Relaxed surfaces of In4Sb3Se (I-42m)

Miller indices refer to the conventional cell with roughly a = 6.6 Å, c = 13.2 Å. A slab's termination, or an adsorbate's site, needn't be the most stable one. Unless it was free, the lattice is the bulk crystal's, which may come from another functional.

A (110) slab (12 In, 9 Sb and 3 Se atoms), relaxed in r2SCAN+rVV10 with the first 8 atoms held:
24
Lattice="7.9394 0 0 -2.5611 7.515 0 0 0 25.9349" pbc="T T F"
Sb 0 0 11.791
In 2.659 0.991 11.791
Se 2.689 3.757 11.791
In 5.298 4.678 11.791
Sb 3.97 0 14.101
In 6.65 0.923 14.144
Sb -1.281 3.757 14.101
In 1.4 4.68 14.058
Sb 2.405 3.961 6.926
Se 7.887 0.038 7.334
In 2.446 1.115 7.334
In 5.112 4.84 7.334
In 6.619 0.945 9.464
Sb -1.265 3.766 9.498
In 1.447 4.647 9.469
Sb 1.406 7.497 9.498
Sb 2.823 3.662 16.27
Se -2.547 7.505 16.335
In 2.691 0.794 16.53
In 5.494 4.712 16.53
In 6.015 1.377 17.733
In 1.037 4.94 18.032
Sb 3.851 0.036 19.002
Sb 6.587 3.858 19.002

A (112) slab (12 In, 9 Sb and 3 Se atoms), relaxed in r2SCAN+rVV10 with the first 8 atoms held:
24
Lattice="7.9394 0 0 0 9.2412 0 0 0 22.8463" pbc="T T F"
Sb 2.561 0 10.927
Sb 6.531 2.31 10.927
Se 2.561 4.621 10.927
Sb 6.531 6.931 10.927
In 7.892 4.621 11.848
In 7.842 0 11.919
In 3.85 2.354 11.85
In 3.85 6.888 11.85
Sb 1.309 2.266 6.908
Sb 1.309 6.976 6.908
Se 5.221 0 7.394
Sb 5.192 4.621 7.564
In 6.66 2.196 8.041
In 2.374 4.621 8.05
In 6.66 7.046 8.041
In 2.565 0 8.052
Se 7.815 0 14.592
In 5.2 0 14.707
Sb 3.719 2.396 14.719
Sb 0.291 4.621 14.671
Sb 3.719 6.845 14.719
In 5.469 4.621 14.824
In 0.988 2.128 16.311
In 0.988 7.114 16.311

A (114) slab (16 In, 12 Sb and 4 Se atoms), relaxed in r2SCAN+rVV10 with the first 12 atoms held:
32
Lattice="9.2412 0 0 4.6206 11.2732 0 0 0 24.9252" pbc="T T F"
In 4.621 4.629 11.138
Se 4.621 7.395 11.139
Sb 9.241 7.395 11.139
In 9.241 4.558 11.188
In 6.888 8.303 12.439
In 11.595 8.303 12.439
Sb 6.931 11.138 12.463
Sb 11.552 11.138 12.463
In 4.621 0.77 13.834
In 9.241 0.841 13.784
Sb 4.621 3.607 13.786
Se 9.241 3.607 13.786
Sb 6.9 7.036 7.695
Sb 9.158 0.224 8.343
Se 4.533 0.139 8.756
In 5.21 8.873 8.785
In 8.599 8.884 8.799
Sb 6.92 3.945 9.656
Sb 2.3 3.953 9.669
In 2.208 1.126 9.875
In 6.899 1.096 9.897
Sb 7.05 7.402 15.125
In 2.227 4.51 15.153
In 6.902 4.553 15.167
Sb 11.256 7.362 15.167
In 4.512 8.467 15.696
Se 4.548 0.167 16.444
Sb 4.902 11.167 16.488
In 7.035 1.032 16.895
In 3.864 2.948 16.987
In 9.119 8.478 17.176
Sb 6.583 3.601 17.842

A (105) slab (20 In, 15 Sb and 5 Se atoms), relaxed in r2SCAN+rVV10 with the first 17 atoms held:
40
Lattice="6.5345 0 0 -3.2673 17.5659 0 0 0 27.8119" pbc="T T F"
Se 3.267 13.862 11.635
In 1.664 8.693 11.974
Sb 3.267 3.56 12.236
In -1.664 15.935 12.52
Sb 0 10.823 12.836
In 4.87 5.711 13.152
Sb 0 0.521 13.437
In 1.664 12.954 13.699
Se 3.267 7.785 14.037
In 1.664 2.616 14.375
Sb 0 15.048 14.637
In -1.664 9.858 14.922
Sb 0 4.746 15.238
In 1.603 17.2 15.554
Sb 3.267 12.01 15.838
In 1.664 6.876 16.101
Se 3.267 1.707 16.439
Sb 2.913 5.296 7.885
In 1.57 0.332 7.961
In 3.877 2.542 8.15
Se -0.097 2.36 9.439
In 4.25 7.184 9.441
Sb 2.888 9.621 9.562
In 2.756 16.018 9.643
In 1.482 4.422 10.155
Sb -0.07 16.86 10.322
Sb -0.056 6.621 11.078
In 4.816 1.375 11.379
In 4.046 11.239 11.545
In -1.521 13.991 16.73
Sb -0.547 8.488 17.152
In 4.838 3.975 17.417
Sb 3.501 16.268 17.486
Sb 3.819 6.648 18
In 1.53 11.019 18.311
In 1.561 1.001 18.564
Se 0.027 13.582 18.822
In 1.196 15.898 19.004
Sb 5.885 2.541 19.65
Sb 3.793 0.67 20.378
